Relaxed crystal structures

PuRhBi (F-43m), relaxed in r2SCAN:
{"group": "F-43m", "cell": {"a": 6.681}, "sites": [["Pu", "4a", 0, 0, 0], ["Bi", "4b", 0.5, 0.5, 0.5], ["Rh", "4c", 0.25, 0.25, 0.25]]}
